Relaxed surfaces of CdSbP (I212121)

Miller indices refer to the conventional cell with roughly a = 8.0 Å, b = 8.0 Å, c = 4.7 Å. A slab's termination, or an adsorbate's site, needn't be the most stable one. Unless it was free, the lattice is the bulk crystal's, which may come from another functional.

A (110) slab (12 Cd, 12 P and 12 Sb atoms), relaxed in r2SCAN+rVV10 with the first 14 atoms held:
36
Lattice="6.1145 0 0 2.4467 8.7324 0 0 0 31.011" pbc="T T F"
Cd 1.276 1.263 12.734
Cd 5.557 5.629 12.734
Sb 3.441 0.161 14.234
Sb 1.608 4.528 14.234
P 6.159 2.587 14.561
P 4.325 6.953 14.561
Cd 3.949 3.5 15.505
Cd 8.229 7.866 15.505
P 3.053 1.283 16.45
P 7.334 5.649 16.45
Sb 0.573 1.525 16.777
Sb 4.854 5.891 16.777
Cd 1.303 3.842 18.277
Cd 5.584 8.208 18.277
Cd 3.894 7.36 7.728
Sb 1.509 2.114 8.498
Sb 6.056 6.032 8.649
P 4.358 4.186 8.832
P 6.04 0.177 8.875
Cd 3.732 0.969 9.764
Cd 2.37 5.198 10.119
P 1.218 3.039 10.844
P 5.546 7.392 10.784
Sb 3.028 7.751 11.077
Sb 4.834 3.284 11.168
Sb 3.391 2.818 19.922
Sb 7.705 7.046 19.927
P 1.942 0.74 20.18
P 6.157 5.054 20.252
Cd 5.765 1.625 20.597
Cd 3.997 6.05 21.374
P 7.278 8.397 22.105
P 3.169 3.746 22.248
Sb 6.765 3.756 22.429
Sb 4.785 8.553 22.492
Cd 7.4 6.242 23.281
